Relaxed point defects in CdCu2In2Se5 (C2221)

Each is one defect in a periodic cell, named by the atoms that it adds and removes. Nearby atoms may have rearranged, and its site needn't be the most stable one. Unless it was free, the lattice is the bulk crystal's, which may come from another functional.

Se in place of one Cu atom (Cd8Cu15In16Se41, charge +1), loosely relaxed in r2SCAN:
80
Lattice="-11.7279 0 0 -5.864 0 11.7079 -2.932 14.7828 -5.854" pbc="T T T"
Cu -11.698 13.358 -4.375
Cu -5.864 13.351 -4.411
Se -10.161 9.007 -3.06
Se -13.164 11.92 -3.103
Se -7.306 11.917 -3.101
Se -4.288 9.056 -3.009
Cu -11.708 4.293 -1.451
Cu -5.84 4.272 -1.457
Cd -8.803 7.382 -1.476
Cd -2.94 7.37 -1.47
In -11.764 10.373 -1.528
In -5.868 10.439 -1.472
In -14.739 13.296 -1.538
In -8.698 13.434 -1.489
Se -7.325 2.885 -0.16
Se -1.452 2.92 -0.128
Se -4.49 5.747 -0.084
Se -10.347 5.76 -0.079
Se -10.047 0.036 0.05
Se -10.086 11.73 0.04
Se -13.288 9.013 0.085
Se -7.431 9.039 0.08
Se -16.148 11.896 0.162
Se -12.273 12.878 0.924
Cd -5.923 7.347 1.448
Cu -14.829 10.32 1.406
In -11.724 1.459 1.476
In -5.82 1.488 1.453
In -8.79 4.347 1.455
In -2.913 4.384 1.483
Cd -11.722 7.393 1.47
Cu -17.583 13.351 1.455
Cu -8.691 10.458 1.571
Se -7.287 11.945 2.806
Se -7.447 0.019 2.915
Se -1.669 0.024 2.903
Se -16.121 8.954 2.871
Se -10.16 9.032 2.85
Se -13.441 11.645 2.903
Se -7.243 5.714 3.037
Se -13.08 5.768 3.044
Se -10.253 2.908 3.093
Se -4.36 2.898 3.095
Cu -8.692 1.542 4.311
Cu -2.92 1.462 4.398
Cu -11.721 4.303 4.411
Cu -5.844 4.272 4.394
Cd -14.643 7.396 4.415
Cd -8.784 7.371 4.399
In -17.601 10.443 4.418
In -8.749 13.423 4.422
In -11.639 10.424 4.466
In -14.694 13.4 4.462
Se -10.239 0.206 5.635
Se -13.196 2.903 5.702
Se -7.299 2.892 5.732
Se -16.209 5.744 5.758
Se -10.352 5.757 5.782
Se -4.2 0.05 5.89
Se -13.266 9.046 5.962
Se -7.438 9.037 5.953
Se -16.13 11.897 6.042
Se -10.225 11.942 6.028
In -14.647 4.384 7.329
In -8.781 4.364 7.32
Cd -17.602 7.376 7.293
Cd -11.711 7.403 7.342
Cu -14.643 10.497 7.329
Cu -8.782 10.506 7.326
In -5.833 1.479 7.392
In -11.76 1.55 7.409
Se -13.355 0.002 8.777
Se -7.412 0.05 8.843
Se -7.219 5.746 8.883
Se -13.07 5.752 8.892
Se -16.066 2.918 8.973
Se -10.194 2.888 8.982
Cu -14.642 1.439 10.251
Cu -8.705 1.454 10.279
Se -10.068 0.023 11.696

Se in place of one In atom (Cd8Cu16In15Se41, charge +1), relaxed in r2SCAN:
80
Lattice="-11.7279 0 0 -5.864 0 11.7079 -2.932 14.7828 -5.854" pbc="T T T"
Cu -11.722 13.355 -4.429
Cu -5.836 13.372 -4.374
Se -13.181 11.919 -3.107
Se -7.297 11.92 -3.093
Se -10.162 9.046 -3.013
Se -4.296 9.027 -3.028
Se -10.421 14.78 -2.927
Cu -11.75 4.256 -1.477
Cu -5.877 4.284 -1.476
Cd -8.801 7.388 -1.457
Cd -2.936 7.385 -1.459
In -5.853 10.428 -1.472
In -11.726 10.452 -1.467
In -14.647 13.346 -1.471
In -8.792 13.332 -1.466
Se -7.342 2.876 -0.17
Se -1.518 2.882 -0.223
Se -10.377 5.74 -0.097
Se -4.495 5.733 -0.096
Se -13.033 14.779 0.014
Se -7.159 14.768 0.001
Se -13.287 9.042 0.079
Se -7.418 9.039 0.089
Se -16.118 11.898 0.14
Se -10.258 11.899 0.16
In -8.805 4.347 1.438
Cu -17.582 13.309 1.446
In -5.867 1.447 1.46
Se -11.749 1.483 1.478
In -2.938 4.359 1.478
Cd -11.726 7.415 1.461
Cd -5.862 7.394 1.461
Cu -14.657 10.491 1.465
Cu -8.783 10.496 1.47
Cu -11.723 13.33 1.456
Se -16.031 9.037 2.835
Se -10.166 9.048 2.84
Se -13.187 11.909 2.761
Se -7.314 11.905 2.77
Se -16.293 14.758 2.908
Se -10.416 14.771 2.908
Se -1.682 0.034 2.952
Se -13.085 5.745 3.015
Se -7.251 5.735 3.003
Se -10.227 2.866 3.145
Se -4.396 2.883 3.086
Cu -8.795 1.431 4.412
Cu -2.958 1.436 4.407
Cu -11.717 4.255 4.385
Cu -5.871 4.294 4.383
Cd -14.652 7.393 4.389
Cd -8.796 7.39 4.383
In -17.593 10.431 4.393
In -11.721 10.46 4.391
In -14.66 13.334 4.389
In -8.78 13.352 4.393
Se -13.21 2.876 5.705
Se -7.34 2.886 5.681
Se -10.359 5.735 5.75
Se -16.224 5.75 5.751
Se -13.283 9.05 5.937
Se -7.421 9.025 5.947
Se -16.126 11.895 6.015
Se -10.252 11.916 6.022
In -11.733 1.444 7.324
In -5.862 1.443 7.301
In -8.8 4.347 7.31
In -14.661 4.367 7.311
Cd -17.58 7.394 7.324
Cd -11.731 7.399 7.304
Cu -14.644 10.498 7.327
Cu -8.788 10.489 7.318
Se -16.108 2.875 8.918
Se -10.252 2.883 8.944
Se -7.24 5.736 8.869
Se -13.099 5.755 8.869
Cu -14.638 1.419 10.208
Cu -8.794 1.43 10.214
Se -15.877 0.008 11.67
Se -10.1 0.004 11.702

Cu in place of one Se atom (Cd8Cu17In16Se39, charge +1), relaxed in r2SCAN:
80
Lattice="-11.7279 0 0 -5.864 0 11.7079 -2.932 14.7828 -5.854" pbc="T T T"
Cu -12.598 14.776 -5.849
Cu -5.822 13.371 -4.367
Cu -11.563 13.185 -4.199
Se -13.222 11.891 -3.079
Se -7.332 11.926 -3.119
Se -10.178 9.048 -3.024
Se -4.322 9.037 -3.026
Cu -5.887 4.27 -1.476
Cd -2.972 7.371 -1.461
In -5.881 10.454 -1.481
In -8.818 13.326 -1.48
Cu -11.777 4.296 -1.442
Cd -8.805 7.408 -1.449
In -11.735 10.426 -1.449
In -14.678 13.369 -1.449
Se -1.433 2.816 -0.156
Se -7.377 2.879 -0.119
Se -4.493 5.692 -0.08
Se -10.38 5.761 -0.098
Se -7.18 14.778 -0.036
Se -13.313 9.032 0.084
Se -7.411 9.048 0.107
Se -16.145 11.905 0.156
Se -10.283 11.911 0.165
In -11.553 1.258 1.29
Cu -17.662 13.294 1.433
In -5.842 1.434 1.454
In -2.893 4.291 1.457
In -8.86 4.372 1.498
Cd -11.744 7.41 1.469
Cd -5.854 7.37 1.457
Cu -14.667 10.496 1.462
Cu -8.799 10.496 1.465
Cu -11.727 13.352 1.483
Se -16.042 9.035 2.831
Se -10.172 9.046 2.841
Se -13.195 11.909 2.762
Se -7.377 11.94 2.795
Se -1.568 0.039 2.897
Se -7.543 0.057 2.932
Se -16.336 14.727 2.906
Se -10.309 2.839 3.045
Se -13.11 5.745 3.013
Se -7.249 5.738 3.017
Se -10.372 14.736 2.962
Se -4.396 2.866 3.084
In -17.653 10.413 4.341
Cu -2.929 1.426 4.363
Cu -8.862 1.501 4.414
Cu -11.747 4.262 4.375
Cu -5.876 4.271 4.381
Cd -14.668 7.391 4.395
Cd -8.813 7.376 4.395
In -11.69 10.494 4.395
In -14.636 13.357 4.386
In -8.621 13.519 4.555
Se -13.227 2.869 5.694
Se -7.357 2.882 5.697
Se -16.238 5.74 5.757
Se -10.389 5.729 5.751
Se -10.101 0.01 5.883
Se -7.44 9.027 5.945
Se -13.3 9.087 5.919
Se -16.184 11.918 5.954
Se -10.231 11.969 6.007
In -5.891 1.416 7.304
In -11.746 1.459 7.325
In -8.828 4.344 7.324
In -14.671 4.358 7.315
Cd -17.605 7.39 7.321
Cd -11.761 7.414 7.294
Cu -14.691 10.522 7.306
Cu -8.835 10.495 7.285
Se -16.164 2.891 8.939
Se -7.262 5.745 8.87
Se -13.114 5.756 8.875
Se -10.259 2.854 8.96
Cu -14.492 1.598 10.053
Cu -8.754 1.421 10.219
Se -10.078 0.003 11.704

Cu in place of one Se atom (Cd8Cu17In16Se39, charge -1), relaxed in r2SCAN:
80
Lattice="-11.7279 0 0 -5.864 0 11.7079 -2.932 14.7828 -5.854" pbc="T T T"
Cu -12.624 14.778 -5.848
Se -7.149 14.781 -5.849
Cu -5.784 13.347 -4.374
Cu -11.59 13.218 -4.164
Se -13.251 11.891 -3.105
Se -7.333 11.935 -3.122
Se -10.188 9.039 -3.032
Se -4.301 9.073 -3.03
Cu -5.907 4.246 -1.456
Cd -8.846 7.345 -1.482
Cd -2.989 7.372 -1.469
In -11.764 10.439 -1.485
In -5.889 10.461 -1.488
In -8.796 13.343 -1.452
In -14.721 13.383 -1.486
Cu -11.833 4.237 -1.379
Se -1.396 2.726 -0.058
Se -7.419 2.848 -0.131
Se -10.393 5.728 -0.08
Se -4.491 5.683 -0.082
Se -7.421 8.975 0.02
Se -13.034 14.77 -0.013
Se -13.311 9.021 0.071
Se -16.137 11.891 0.137
Se -10.3 11.885 0.135
In -2.867 4.25 1.432
Cd -5.841 7.385 1.437
Cu -8.868 10.378 1.368
Cu -14.674 10.485 1.449
Cu -17.645 13.293 1.426
In -11.29 1.221 1.501
In -5.857 1.436 1.453
In -8.864 4.345 1.539
Cd -11.766 7.381 1.47
Cu -11.737 13.337 1.467
Se -7.355 11.757 2.592
Se -16.031 9.025 2.834
Se -10.215 9.015 2.84
Se -13.205 11.893 2.755
Se -1.612 0.065 2.918
Se -16.294 14.726 2.87
Se -10.409 14.715 2.933
Se -7.512 0.057 2.972
Se -13.146 5.751 3.028
Se -7.235 5.775 3.006
Se -4.412 2.883 3.087
Se -10.284 3.027 3.247
In -17.66 10.452 4.305
In -8.346 13.576 4.337
Cu -2.953 1.432 4.381
Cu -8.852 1.501 4.415
Cu -5.887 4.293 4.382
Cd -14.67 7.405 4.412
Cd -8.812 7.391 4.39
In -11.656 10.541 4.419
In -14.639 13.354 4.391
Cu -11.801 4.374 4.492
Se -13.238 2.875 5.71
Se -7.351 2.911 5.716
Se -16.238 5.752 5.771
Se -10.379 5.811 5.831
Se -4.251 0.017 5.867
Se -7.432 9.046 5.929
Se -13.296 9.105 5.921
Se -10.178 12.054 5.904
Se -16.203 11.935 5.97
Cu -8.874 10.539 7.211
In -11.715 1.445 7.302
In -5.936 1.415 7.338
In -14.691 4.334 7.329
In -8.826 4.355 7.344
Cd -17.631 7.394 7.319
Cd -11.778 7.466 7.342
Cu -14.704 10.531 7.305
Se -13.112 5.737 8.865
Se -7.25 5.742 8.9
Se -16.187 2.897 8.954
Se -10.255 2.852 8.97
Cu -14.541 1.546 10.011
Cu -8.733 1.419 10.227

Cu in place of one In atom (Cd8Cu17In15Se40, charge -2), relaxed in r2SCAN:
80
Lattice="-11.7279 0 0 -5.864 0 11.7079 -2.932 14.7828 -5.854" pbc="T T T"
Cu -11.764 13.394 -4.441
Cu -5.806 13.396 -4.351
Se -13.176 11.936 -3.088
Se -7.3 11.925 -3.098
Se -10.167 9.038 -3.008
Se -4.298 9.038 -3.017
In -14.728 13.45 -1.556
Cu -5.858 4.261 -1.47
Cd -2.935 7.368 -1.462
In -11.741 10.471 -1.47
In -5.851 10.467 -1.46
In -8.787 13.369 -1.476
Cu -11.762 4.21 -1.419
Cd -8.802 7.37 -1.444
Se -7.356 2.886 -0.158
Se -1.362 2.76 -0.064
Se -10.359 5.726 -0.094
Se -4.482 5.729 -0.087
Se -4.222 0.011 -0.004
Se -13.03 14.777 -0.015
Se -10.182 0.121 0.119
Se -13.281 9.032 0.086
Se -7.412 9.04 0.085
Se -16.103 11.924 0.139
Se -10.251 11.905 0.154
Cu -11.728 1.441 1.449
In -2.848 4.256 1.387
Cu -17.586 13.346 1.448
In -5.865 1.459 1.456
In -8.888 4.249 1.531
Cd -11.727 7.367 1.461
Cd -5.861 7.373 1.46
Cu -14.656 10.5 1.462
Cu -8.778 10.503 1.477
Cu -11.724 13.348 1.452
Se -1.535 0.128 2.795
Se -16.041 9.042 2.836
Se -10.17 9.034 2.832
Se -13.187 11.913 2.769
Se -7.33 11.935 2.78
Se -7.5 0.008 2.921
Se -10.418 14.768 2.928
Se -10.371 2.75 2.98
Se -13.101 5.726 3.014
Se -7.258 5.737 2.998
Se -4.384 2.894 3.069
Cu -2.905 1.405 4.3
Cu -8.858 1.475 4.335
Cu -11.693 4.203 4.333
Cu -5.88 4.276 4.376
Cd -14.654 7.372 4.369
Cd -8.796 7.372 4.389
In -17.598 10.47 4.386
In -11.706 10.47 4.396
In -14.662 13.368 4.398
In -8.721 13.448 4.474
Se -13.212 2.868 5.669
Se -7.354 2.864 5.678
Se -10.369 5.724 5.749
Se -4.216 0.02 5.836
Se -16.226 5.745 5.76
Se -13.283 9.037 5.93
Se -7.425 9.04 5.94
Se -16.13 11.908 6.022
Se -10.256 11.924 6.011
In -11.725 1.441 7.301
In -5.87 1.44 7.319
In -14.66 4.319 7.312
In -8.798 4.331 7.313
Cd -17.599 7.391 7.325
Cd -11.719 7.39 7.308
Cu -14.646 10.501 7.327
Cu -8.785 10.519 7.328
Se -13.37 0.009 8.782
Se -16.114 2.868 8.949
Se -10.233 2.852 8.946
Se -13.097 5.745 8.867
Se -7.228 5.724 8.878
Cu -14.696 1.395 10.301
Cu -8.723 1.463 10.288

Cu in place of one In atom (Cd8Cu17In15Se40, charge -1, atomic moments summing to 0.9 μB), relaxed in r2SCAN:
80
Lattice="-11.7279 0 0 -5.864 0 11.7079 -2.932 14.7828 -5.854" pbc="T T T"
Cu -11.764 13.4 -4.447
Cu -5.807 13.405 -4.35
Se -13.172 11.935 -3.09
Se -7.298 11.93 -3.094
Se -10.162 9.042 -3.008
Se -4.298 9.037 -3.019
Cu -5.86 4.265 -1.469
Cd -2.935 7.367 -1.463
In -11.738 10.463 -1.468
In -5.853 10.457 -1.46
In -14.725 13.421 -1.547
In -8.792 13.359 -1.474
Cu -11.761 4.226 -1.42
Cd -8.797 7.373 -1.449
Se -7.361 2.882 -0.166
Se -1.344 2.767 -0.062
Se -10.361 5.735 -0.096
Se -4.474 5.717 -0.083
Se -4.217 0.017 0
Se -13.034 14.777 -0.018
Se -10.189 0.117 0.103
Se -13.285 9.034 0.084
Se -7.413 9.038 0.089
Se -16.111 11.921 0.142
Se -10.254 11.906 0.157
In -2.849 4.261 1.405
Cu -17.584 13.352 1.449
Cu -11.727 1.431 1.451
In -5.864 1.466 1.455
In -8.889 4.257 1.511
Cd -11.728 7.378 1.461
Cd -5.862 7.366 1.459
Cu -14.659 10.499 1.461
Cu -8.777 10.505 1.477
Cu -11.723 13.351 1.453
Se -1.53 0.122 2.812
Se -16.044 9.039 2.832
Se -10.167 9.037 2.833
Se -13.186 11.913 2.766
Se -7.324 11.933 2.777
Se -7.502 0.011 2.914
Se -10.413 14.769 2.929
Se -10.387 2.757 2.979
Se -13.099 5.732 3.016
Se -7.267 5.724 2.991
Se -4.377 2.886 3.081
Cu -2.885 1.408 4.32
Cu -8.864 1.472 4.334
Cu -11.69 4.222 4.335
Cu -5.878 4.279 4.373
Cd -14.658 7.377 4.372
Cd -8.795 7.371 4.386
In -17.597 10.46 4.387
In -11.707 10.465 4.394
In -14.658 13.36 4.396
In -8.726 13.418 4.467
Se -13.196 2.869 5.684
Se -7.364 2.87 5.663
Se -4.216 0.018 5.832
Se -16.229 5.741 5.758
Se -10.37 5.724 5.753
Se -13.288 9.044 5.93
Se -7.427 9.037 5.941
Se -16.132 11.914 6.02
Se -10.26 11.922 6.017
In -11.722 1.433 7.317
In -5.874 1.437 7.302
In -14.661 4.325 7.311
In -8.798 4.335 7.314
Cd -17.591 7.395 7.324
Cd -11.727 7.396 7.307
Cu -14.646 10.509 7.329
Cu -8.783 10.519 7.328
Se -13.373 0.009 8.79
Se -16.127 2.869 8.936
Se -13.096 5.741 8.867
Se -7.224 5.722 8.876
Se -10.226 2.856 8.961
Cu -14.714 1.403 10.291
Cu -8.711 1.467 10.287

Cd in place of one Se atom (Cd9Cu16In16Se39, charge +2), relaxed in r2SCAN:
80
Lattice="-11.7279 0 0 -5.864 0 11.7079 -2.932 14.7828 -5.854" pbc="T T T"
Cd -12.553 14.781 -5.846
Cu -5.853 13.351 -4.379
Cu -11.449 13.083 -4.083
Se -13.217 11.875 -3.073
Se -7.335 11.913 -3.107
Se -10.178 9.049 -3.024
Se -4.312 9.04 -3.027
Cu -5.891 4.274 -1.476
Cd -8.808 7.402 -1.462
Cd -2.964 7.376 -1.465
In -5.872 10.441 -1.48
In -8.795 13.31 -1.453
Cu -11.77 4.308 -1.442
In -11.733 10.403 -1.439
In -14.665 13.355 -1.438
Se -1.472 2.863 -0.164
Se -7.359 2.88 -0.104
Se -4.514 5.718 -0.095
Se -10.377 5.761 -0.099
Se -7.173 14.775 -0.013
Se -13.312 9.024 0.091
Se -7.41 9.034 0.09
Se -16.136 11.894 0.154
Se -10.285 11.903 0.166
Cu -8.813 10.456 1.429
Cu -17.637 13.293 1.426
In -11.729 1.435 1.472
In -5.812 1.437 1.465
In -2.938 4.342 1.46
In -8.847 4.396 1.491
Cd -11.743 7.403 1.468
Cd -5.858 7.383 1.462
Cu -14.667 10.486 1.457
Cu -11.741 13.342 1.463
Se -7.353 11.884 2.73
Se -16.033 9.032 2.832
Se -10.174 9.037 2.84
Se -13.19 11.896 2.751
Se -1.633 0 2.938
Se -16.299 14.725 2.881
Se -10.427 14.773 2.922
Se -7.5 0.055 2.953
Se -13.115 5.747 3.009
Se -7.241 5.743 3.019
Se -10.27 2.885 3.111
Se -4.391 2.88 3.093
In -17.646 10.389 4.347
Cu -2.952 1.435 4.387
Cu -8.818 1.495 4.426
Cu -11.754 4.293 4.397
Cu -5.877 4.279 4.382
Cd -14.676 7.38 4.396
Cd -8.808 7.376 4.392
In -11.729 10.442 4.387
In -8.79 13.347 4.382
In -14.61 13.352 4.376
Se -13.232 2.88 5.689
Se -7.345 2.897 5.705
Se -16.249 5.744 5.755
Se -10.385 5.744 5.758
Se -10.086 0.012 5.866
Se -7.441 9.026 5.946
Se -13.32 9.067 5.934
Se -16.164 11.911 5.944
Se -10.273 11.928 6.012
In -5.877 1.435 7.298
In -11.724 1.477 7.296
In -14.672 4.381 7.307
In -8.822 4.358 7.325
Cd -17.602 7.393 7.324
Cd -11.756 7.418 7.306
Cu -14.69 10.517 7.312
Cu -8.832 10.491 7.281
Se -16.157 2.906 8.938
Se -7.256 5.749 8.871
Se -13.112 5.755 8.874
Se -10.265 2.869 8.953
Cu -14.378 1.697 9.933
Cu -8.775 1.442 10.224
Se -10.073 0.005 11.7

Cd in place of one Se atom (Cd9Cu16In16Se39, charge +1, atomic moments summing to 0.7 μB), relaxed in r2SCAN:
80
Lattice="-11.7279 0 0 -5.864 0 11.7079 -2.932 14.7828 -5.854" pbc="T T T"
Cd -12.606 14.774 -5.848
Cu -5.839 13.355 -4.376
Cu -11.433 13.085 -4.085
Se -13.219 11.888 -3.089
Se -7.333 11.923 -3.111
Se -10.183 9.045 -3.029
Se -4.3 9.059 -3.03
Cu -5.888 4.267 -1.475
Cd -8.821 7.376 -1.475
Cd -2.968 7.373 -1.473
In -11.746 10.412 -1.456
In -5.875 10.446 -1.483
In -14.688 13.374 -1.47
Cu -11.787 4.276 -1.404
In -8.793 13.316 -1.446
Se -1.472 2.827 -0.123
Se -7.364 2.889 -0.096
Se -4.51 5.714 -0.095
Se -10.382 5.75 -0.089
Se -13.026 14.78 0.001
Se -13.315 9.022 0.082
Se -7.422 9.011 0.057
Se -16.133 11.899 0.137
Se -10.297 11.895 0.154
Cu -8.847 10.42 1.404
Cu -14.676 10.488 1.447
Cu -17.642 13.298 1.415
In -11.601 1.441 1.501
In -5.819 1.434 1.467
In -2.927 4.322 1.454
In -8.856 4.392 1.521
Cd -11.756 7.396 1.468
Cd -5.857 7.391 1.45
Cu -11.74 13.338 1.468
Se -7.341 11.811 2.651
Se -13.199 11.891 2.747
Se -16.026 9.024 2.827
Se -10.194 9.024 2.842
Se -1.627 0.034 2.921
Se -16.295 14.725 2.874
Se -10.422 14.743 2.933
Se -7.498 0.056 2.964
Se -13.133 5.755 3.013
Se -7.234 5.762 3.019
Se -4.399 2.881 3.094
Se -10.265 2.969 3.196
In -17.65 10.399 4.322
Cu -2.952 1.433 4.383
Cu -8.825 1.493 4.431
Cu -11.785 4.338 4.44
Cu -5.883 4.282 4.382
Cd -14.679 7.386 4.406
Cd -8.81 7.382 4.394
In -11.72 10.463 4.396
In -8.669 13.342 4.35
In -14.612 13.354 4.375
Se -13.239 2.879 5.697
Se -7.339 2.898 5.718
Se -4.249 0.005 5.848
Se -16.25 5.744 5.762
Se -10.383 5.774 5.791
Se -7.435 9.035 5.939
Se -13.318 9.072 5.935
Se -16.164 11.904 5.935
Se -10.264 11.952 5.976
In -5.898 1.419 7.325
In -11.719 1.466 7.289
In -14.682 4.366 7.314
In -8.819 4.36 7.33
Cd -17.614 7.391 7.323
Cd -11.757 7.44 7.325
Cu -14.693 10.521 7.313
Cu -8.835 10.514 7.255
Se -13.11 5.745 8.868
Se -7.245 5.739 8.887
Se -16.162 2.898 8.953
Se -10.259 2.861 8.953
Cu -14.37 1.693 9.938
Cu -8.769 1.431 10.22
Se -10.078 0.004 11.702

Cd in place of one In atom (Cd9Cu16In15Se40, charge -1), relaxed in r2SCAN:
80
Lattice="-11.7279 0 0 -5.864 0 11.7079 -2.932 14.7828 -5.854" pbc="T T T"
Cu -11.713 13.34 -4.417
Cu -5.868 13.34 -4.379
Se -13.173 11.924 -3.088
Se -7.33 11.893 -3.089
Se -10.171 9.033 -3.01
Se -4.296 9.05 -3.013
Se -10.422 14.778 -2.934
Se -4.595 14.771 -2.917
Cu -11.735 4.269 -1.481
Cu -5.867 4.271 -1.473
Cd -8.8 7.376 -1.455
Cd -2.935 7.382 -1.463
In -11.732 10.457 -1.465
In -5.856 10.46 -1.458
In -14.692 13.378 -1.491
In -8.79 13.351 -1.466
Se -7.343 2.885 -0.159
Se -1.499 2.891 -0.205
Se -10.355 5.732 -0.095
Se -4.505 5.751 -0.098
Se -13.021 14.778 -0.014
Se -13.28 9.033 0.087
Se -7.419 9.038 0.08
Se -16.113 11.898 0.164
Se -10.259 11.901 0.159
In -2.912 4.317 1.417
Cd -11.728 1.45 1.456
In -5.863 1.451 1.459
In -8.819 4.317 1.499
Cd -11.724 7.379 1.46
Cd -5.859 7.403 1.46
Cu -14.644 10.492 1.472
Cu -8.789 10.49 1.465
Cu -17.584 13.34 1.451
Cu -11.721 13.346 1.454
Se -16.029 9.04 2.84
Se -10.169 9.034 2.833
Se -13.176 11.91 2.765
Se -7.322 11.908 2.756
Se -10.428 14.774 2.931
Se -13.105 5.736 3.009
Se -7.231 5.759 3.01
Se -10.23 2.888 3.117
Se -4.387 2.886 3.077
Cu -8.784 1.44 4.384
Cu -2.96 1.416 4.374
Cu -11.728 4.263 4.388
Cu -5.873 4.277 4.379
Cd -14.655 7.376 4.38
Cd -8.796 7.383 4.389
In -17.59 10.461 4.383
In -11.711 10.458 4.392
In -14.658 13.353 4.386
In -8.759 13.375 4.412
Se -13.226 2.873 5.673
Se -7.332 2.877 5.701
Se -16.226 5.747 5.757
Se -10.364 5.752 5.765
Se -18.857 14.772 5.834
Se -4.245 0.003 5.871
Se -13.276 9.032 5.93
Se -7.425 9.05 5.934
Se -16.109 11.888 6.009
Se -10.262 11.913 6.017
In -11.725 1.447 7.282
In -5.869 1.449 7.339
In -14.661 4.341 7.311
In -8.796 4.347 7.312
Cd -17.595 7.408 7.304
Cd -11.718 7.405 7.323
Cu -14.652 10.474 7.319
Cu -8.784 10.513 7.327
Se -13.345 0.001 8.757
Se -16.096 2.875 8.947
Se -10.261 2.874 8.92
Se -13.099 5.75 8.866
Se -7.232 5.759 8.857
Cu -14.639 1.42 10.245
Cu -8.808 1.437 10.235
Se -10.098 0 11.706

In in place of one Se atom (Cd8Cu16In17Se39, charge +1), relaxed in r2SCAN:
80
Lattice="-11.7279 0 0 -5.864 0 11.7079 -2.932 14.7828 -5.854" pbc="T T T"
In -12.706 14.778 -5.847
Cu -5.822 13.355 -4.372
Cu -11.425 13.129 -4.135
Se -13.209 11.917 -3.123
Se -7.326 11.93 -3.113
Se -10.185 9.043 -3.039
Se -4.291 9.072 -3.027
Cu -5.89 4.259 -1.474
Cd -8.841 7.351 -1.489
Cd -2.975 7.367 -1.477
In -11.754 10.418 -1.48
In -5.877 10.443 -1.482
In -14.692 13.373 -1.479
Cu -11.797 4.261 -1.395
In -8.78 13.314 -1.43
Se -1.457 2.805 -0.1
Se -7.368 2.895 -0.081
Se -10.39 5.74 -0.079
Se -4.511 5.705 -0.095
Se -7.428 8.983 0.02
Se -13.02 14.777 -0.013
Se -13.319 9.029 0.063
Se -16.135 11.902 0.13
Se -10.303 11.884 0.141
Cd -5.857 7.397 1.438
Cu -8.874 10.376 1.361
Cu -14.682 10.486 1.436
Cu -17.636 13.312 1.42
In -5.813 1.434 1.47
In -2.92 4.317 1.453
In -8.862 4.402 1.549
Cd -11.775 7.396 1.462
Cu -11.737 13.337 1.459
In -11.547 1.51 1.6
Se -7.326 11.744 2.575
Se -13.197 11.884 2.735
Se -16.014 9.011 2.822
Se -10.203 9.01 2.834
Se -1.623 0.048 2.921
Se -16.278 14.726 2.865
Se -10.424 14.732 2.93
Se -7.481 0.056 2.976
Se -13.14 5.757 3.022
Se -7.224 5.777 3.023
Se -4.402 2.886 3.1
Se -10.26 3.052 3.284
In -17.651 10.388 4.299
In -8.619 13.287 4.253
Cu -2.954 1.435 4.383
Cu -8.819 1.49 4.417
Cu -5.889 4.286 4.388
Cd -14.685 7.377 4.42
Cd -8.813 7.385 4.396
In -11.714 10.46 4.391
In -14.603 13.349 4.368
Cu -11.825 4.388 4.513
Se -13.249 2.875 5.713
Se -7.34 2.901 5.728
Se -16.252 5.733 5.78
Se -10.382 5.811 5.831
Se -4.246 0.013 5.857
Se -7.437 9.044 5.936
Se -13.319 9.075 5.934
Se -16.155 11.89 5.921
Se -10.252 11.971 5.946
Cu -8.843 10.532 7.243
In -5.909 1.417 7.33
In -11.704 1.464 7.279
In -14.69 4.35 7.333
In -8.818 4.368 7.336
Cd -17.625 7.394 7.32
Cu -14.686 10.521 7.315
Cd -11.768 7.462 7.353
Se -13.113 5.734 8.868
Se -7.237 5.734 8.895
Se -16.163 2.873 8.975
Se -10.253 2.854 8.956
Cu -14.368 1.663 9.97
Cu -8.763 1.429 10.216
Se -10.075 0 11.703

In in place of one Se atom (Cd8Cu16In17Se39, charge +3), relaxed in r2SCAN:
80
Lattice="-11.7279 0 0 -5.864 0 11.7079 -2.932 14.7828 -5.854" pbc="T T T"
In -12.565 14.781 -5.845
Cu -5.856 13.348 -4.381
Cu -11.452 13.115 -4.119
Se -13.211 11.893 -3.092
Se -7.329 11.911 -3.104
Se -4.301 9.043 -3.033
Se -10.177 9.052 -3.029
Cu -5.889 4.287 -1.483
Cd -8.817 7.396 -1.463
Cd -2.961 7.374 -1.472
In -5.865 10.428 -1.481
Cu -11.775 4.301 -1.446
In -11.735 10.404 -1.449
In -8.782 13.299 -1.437
In -14.666 13.353 -1.443
Se -1.476 2.861 -0.161
Se -7.351 2.891 -0.105
Se -4.52 5.724 -0.1
Se -10.384 5.754 -0.099
Se -7.164 14.771 -0.006
Se -13.312 9.027 0.082
Se -7.416 9.032 0.086
Se -16.128 11.887 0.149
Se -10.287 11.898 0.169
Cu -8.82 10.443 1.427
Cu -17.621 13.285 1.424
Cu -11.757 13.342 1.444
In -5.809 1.436 1.469
In -8.841 4.417 1.497
In -2.952 4.355 1.458
Cd -11.747 7.405 1.462
Cd -5.855 7.394 1.462
Cu -14.666 10.476 1.452
In -11.751 1.517 1.552
Se -13.189 11.89 2.743
Se -7.336 11.854 2.697
Se -16.02 9.023 2.836
Se -10.175 9.028 2.84
Se -1.647 0 2.938
Se -16.293 14.716 2.876
Se -10.449 14.762 2.913
Se -7.486 0.05 2.969
Se -13.117 5.748 3.003
Se -7.228 5.749 3.022
Se -4.391 2.882 3.096
Se -10.26 2.936 3.159
In -17.646 10.372 4.339
In -8.8 13.3 4.325
Cu -2.956 1.442 4.394
Cu -8.805 1.502 4.415
Cu -11.771 4.327 4.429
Cu -5.874 4.282 4.387
Cd -14.68 7.362 4.403
Cd -8.799 7.379 4.391
In -11.736 10.424 4.383
In -14.603 13.341 4.375
Se -13.236 2.882 5.696
Se -7.339 2.895 5.708
Se -16.255 5.736 5.766
Se -10.379 5.759 5.767
Se -10.089 0.02 5.853
Se -7.445 9.033 5.948
Se -13.325 9.058 5.932
Se -16.154 11.894 5.946
Se -10.283 11.928 6.001
In -5.882 1.421 7.301
In -11.719 1.481 7.293
In -14.681 4.376 7.319
In -8.819 4.363 7.325
Cd -17.607 7.399 7.321
Cd -11.756 7.424 7.314
Cu -14.674 10.508 7.315
Cu -8.835 10.507 7.275
Se -7.249 5.746 8.872
Se -13.117 5.755 8.873
Se -16.16 2.884 8.955
Se -10.264 2.871 8.957
Cu -14.379 1.67 9.957
Cu -8.771 1.445 10.218
Se -10.075 0.006 11.698
